Relaxed structures: amorphous SiO2/HfO2 with an oxide layer of 75% Be and 25% Al

Each slab has the added oxide between SiO2 below and HfO2 above. Learned potentials melted, quenched and relaxed it. DFT then relaxed only its middle, for up to 12 steps.

A slab (Al2Be6Hf24O105Si24), relaxed in r2SCAN:
161
Lattice="10.5 0 0 0 10.5 0 0 0 28" pbc="T T F"
O 7.371 4.934 5.322
O 4.651 5.591 5.294
O 2.756 3.813 5.53
O 6.246 7.569 5.508
O 1.428 1.684 5.569
O 9.384 2.866 5.564
O 9.777 0.232 5.833
Si 6.162 5.963 5.811
O 4.251 1.66 5.996
Si 10.389 1.69 6.137
Si 3.29 5.213 6.113
O 2.093 6.323 6.125
O 6.211 10.37 6.135
Si 2.782 2.344 6.218
O 6.855 2.518 6.174
Si 8.045 3.649 6.15
O 8.3 8.687 6.282
O 0.492 8.458 6.472
Si 6.706 8.83 6.455
Si 5.757 1.38 6.609
Si 9.676 9.382 6.717
Si 1.117 7.121 7.163
O 6.214 5.723 7.416
O 8.59 4.231 7.59
O 3.717 4.89 7.643
O 10.267 6.33 7.649
O 10.495 1.789 7.769
O 2.528 2.356 7.837
O 6.161 8.542 7.951
O 5.701 1.542 8.222
O 9.468 9.701 8.288
Si 9.78 4.975 8.416
Si 5.046 5.304 8.448
O 2.06 7.514 8.435
O 0.676 4.146 8.454
Si 1.121 2.605 8.611
Be 6.742 7.919 9.216
O 5.5 4.057 9.307
O 4.397 6.519 9.377
Si 5.886 2.517 9.479
Si 2.969 7.216 9.782
Si 9.244 9.731 9.819
O 7.46 2.556 9.855
O 9.248 5.184 9.907
O 6.982 6.56 9.873
O 1.138 2.048 10.116
O 9.134 0.678 10.401
O 7.88 8.884 10.398
O 3.33 8.602 10.611
O 4.96 1.964 10.672
Si 7.971 5.693 10.748
O 2.11 6.209 10.751
O 10.224 8.817 10.757
Si 8.244 1.841 11.064
Si 0.573 2.478 11.581
O 9.469 2.768 11.596
Si 8.926 8.357 11.653
O 7.445 4.632 11.818
O 8.782 6.749 11.825
O 1.337 3.847 11.899
O 7.07 1.203 12.003
Si 5.436 1.42 12.12
Si 1.782 5.384 12.123
Si 3.698 9.149 12.126
O 4.669 10.482 12.27
O 0.869 1.298 12.648
O 3.194 5.234 12.936
O 4.415 7.931 12.886
O 2.285 9.557 12.867
O 0.608 6.093 12.97
Be 9.643 6.135 13.091
O 8.909 8.993 13.085
O 5.207 2.623 13.225
Si 1.591 0.28 13.675
Be 4.316 3.948 13.682
Hf 7.21 4.121 13.736
Al 4.276 6.423 13.677
O 5.455 5.105 13.858
O 8.247 2.506 13.978
O 8.629 5.858 14.261
Be 9.707 9.171 14.327
O 2.719 1.085 14.499
O 0.423 10.105 14.712
O 3.526 3.751 15.077
O 3.959 6.681 15.394
Si 8.336 6.925 15.511
O 6.834 7.461 15.451
O 9.393 8.248 15.579
Al 8.38 2.272 15.685
O 7.151 3.67 15.857
Be 5.387 7.218 16.015
Hf 3.442 2.011 16.081
O 8.044 0.592 16.326
O 9.853 2.972 16.286
Hf 3.517 5.056 16.678
O 4.851 0.576 16.772
O 1.949 0.552 16.9
O 8.659 6.034 16.881
Hf 0.231 9.653 16.922
O 1.584 5.731 17.008
O 1.838 8.511 17.04
O 5.406 5.96 17.118
O 5.084 8.549 17.064
O 2.105 3.138 17.264
Hf 6.655 10.142 17.334
O 4.694 3.415 17.36
Hf 0.196 4.193 17.492
Hf 6.507 4.158 17.637
Hf 3.428 9.692 17.6
O 10.231 8.193 18.291
O 7.135 8.315 18.422
O 7.728 2.965 18.495
Hf 1.651 7.041 18.567
O 0.057 0.257 18.67
Hf 1.499 1.641 18.677
Hf 8.656 7.007 18.675
Hf 5.214 7.181 18.712
O 3.437 5.754 18.848
O 7.089 0.465 19.049
O 0.17 3.049 19.025
O 3.419 8.231 19.002
O 3.221 0.453 19.118
O 6.904 5.716 19.112
O 10.409 5.738 19.052
Be 8.009 1.738 19.265
O 1.655 1.57 20.74
O 5.149 1.569 20.734
O 8.658 1.572 20.732
O 1.655 6.819 20.736
O 5.152 6.82 20.736
O 8.656 6.823 20.734
O 1.653 4.297 20.93
O 5.15 4.298 20.925
O 8.652 4.3 20.927
O 1.655 9.546 20.928
O 5.151 9.548 20.932
O 8.655 9.552 20.928
Hf 3.403 0.166 21.225
Hf 6.903 0.165 21.219
Hf 10.406 0.168 21.221
Hf 3.401 5.418 21.221
Hf 6.902 5.417 21.219
Hf 10.402 5.417 21.219
Hf 1.652 2.833 22.321
Hf 5.151 2.832 22.315
Hf 8.652 2.831 22.314
Hf 1.653 8.082 22.319
Hf 5.153 8.081 22.32
Hf 8.654 8.084 22.316
O 3.404 1.543 22.694
O 6.904 1.542 22.685
O 10.403 1.542 22.691
O 3.403 3.984 22.747
O 6.9 3.981 22.741
O 10.4 3.983 22.745
O 3.402 6.792 22.691
O 6.904 6.792 22.688
O 10.403 6.794 22.688
O 6.903 9.233 22.745
O 10.403 9.235 22.745
O 3.401 9.233 22.752

A slab (Al2Be6Hf24O105Si24), relaxed in r2SCAN:
161
Lattice="10.5 0 0 0 10.5 0 0 0 28" pbc="T T F"
O 0.847 8.879 5.177
O 0.932 1.259 5.393
O 0.265 6.257 5.504
O 2.784 7.264 5.519
Si 1.23 7.497 5.947
Si 0.783 10.255 6.028
O 1.045 3.868 6.098
O 5.348 8.243 6.129
O 8.918 4.305 6.166
O 4.71 5.647 6.257
Si 10.377 4.962 6.411
Si 4.135 7.156 6.376
Si 1.398 2.364 6.521
O 9.794 10.191 6.624
O 8.168 1.87 6.747
O 2.973 2.084 6.823
O 4.761 0.127 6.913
O 6.418 3.913 6.944
O 2.071 10.156 7.046
Si 7.937 3.423 7.121
O 7.31 9.97 7.129
Si 5.804 9.42 7.197
Si 8.584 0.428 7.371
Si 3.33 0.616 7.453
Si 5.347 4.935 7.573
O 1.03 7.616 7.576
O 0.608 2.029 7.903
O 3.703 7.353 7.935
O 10.328 5.417 7.973
O 4.253 4.157 8.482
O 5.888 6.121 8.595
O 8.192 3.64 8.694
Si 0.256 6.779 8.742
O 5.713 8.797 8.701
O 9.165 0.664 8.893
Si 4.938 7.411 8.991
O 3.46 0.611 9.06
Si 0.008 1.467 9.297
O 9.819 7.94 9.435
O 1.139 6.097 9.871
O 1.042 0.553 10.117
Si 3.761 3.763 10.06
Si 8.522 3.175 10.172
O 10.043 2.674 10.278
Si 2.61 0.918 10.385
O 2.651 2.582 10.364
O 4.888 7.493 10.604
O 7.5 2.034 10.681
O 5.077 2.986 10.662
Si 8.889 8.32 10.714
O 7.992 9.633 10.726
O 7.978 6.974 10.774
O 3.216 5.079 10.895
O 8.245 4.414 11.123
Si 1.937 6.136 11.27
O 2.23 7.708 11.498
Si 6.171 2.229 11.552
O 3.154 10.468 11.563
Be 6.884 9.876 11.708
Si 7.774 5.758 11.784
Si 5.518 7.359 12.104
O 6.017 0.697 12.219
O 9.743 8.359 12.167
O 6.244 5.917 12.309
Al 3.181 8.865 12.316
O 0.961 5.689 12.48
O 6.604 8.549 12.574
O 6.336 3.271 12.789
O 8.73 5.893 13.083
Be 10.268 6.311 13.099
O 4.312 7.687 13.054
Si 9.718 8.742 13.748
Be 5.814 0.745 13.862
O 3.071 9.465 14.053
Be 6.888 8.712 14.195
O 0.482 9.671 14.15
Si 6.797 3.208 14.315
O 8.41 9.479 14.365
O 7.101 1.614 14.454
O 9.946 7.279 14.467
O 4.459 1.175 14.691
O 6.015 9.894 14.747
O 8.026 4.081 14.805
Si 1.786 9.226 14.991
Hf 8.29 6.02 15.162
O 6.863 7.439 15.237
O 5.535 3.548 15.292
Al 4.309 9.986 15.274
Be 4.465 2.413 15.524
O 1.775 7.766 15.618
Hf 7.751 0.427 15.944
O 2.158 10.318 16.148
O 9.397 1.332 16.666
O 4.504 8.924 16.733
O 9.53 6.004 16.763
O 7.082 5.485 16.915
O 4.136 2.538 17.004
O 4.617 5.678 17.162
Hf 0.753 7.113 17.168
Hf 5.877 7.297 17.188
O 10.261 9.058 17.182
O 7.025 1.962 17.259
Hf 0.67 0.485 17.363
Hf 5.847 3.813 17.421
O 1.534 5.265 17.398
O 7.383 9.6 17.356
O 1.308 2.359 17.537
Be 1.044 3.865 18.121
Hf 8.653 2.276 18.497
Hf 8.527 5.61 18.52
O 2.256 7.532 18.471
Hf 3.188 5.598 18.604
O 7.438 7.349 18.561
Hf 8.796 8.946 18.583
Hf 3.562 9.236 18.579
Hf 3.115 2.107 18.66
O 2.068 0.198 18.783
O 7.433 3.89 18.824
O 9.977 3.873 18.778
O 9.686 0.423 19.025
O 9.97 7.233 19.023
O 4.785 7.535 19.006
O 4.596 0.417 19.053
O 4.704 3.893 19.072
O 2.203 3.872 19.216
O 3.545 2.142 20.683
O 8.792 2.14 20.68
O 3.539 5.634 20.685
O 8.789 5.634 20.687
O 3.543 9.133 20.686
O 8.791 9.131 20.685
O 0.817 2.137 20.88
O 6.068 2.135 20.875
O 0.815 5.636 20.888
O 6.066 5.634 20.882
O 0.817 9.133 20.883
O 6.067 9.134 20.88
Hf 4.955 0.386 21.169
Hf 10.205 0.385 21.167
Hf 4.951 3.885 21.168
Hf 10.202 3.885 21.172
Hf 4.952 7.383 21.169
Hf 10.202 7.385 21.175
Hf 2.289 2.136 22.267
Hf 7.539 2.136 22.264
Hf 2.288 5.634 22.272
Hf 7.537 5.634 22.27
Hf 2.288 9.133 22.27
Hf 7.537 9.133 22.268
O 3.582 0.387 22.639
O 8.831 0.388 22.634
O 3.58 3.885 22.642
O 8.831 3.884 22.644
O 3.579 7.384 22.64
O 8.829 7.385 22.645
O 1.142 0.386 22.693
O 6.392 0.387 22.693
O 1.139 3.883 22.699
O 6.39 3.884 22.693
O 1.139 7.387 22.703
O 6.389 7.385 22.696
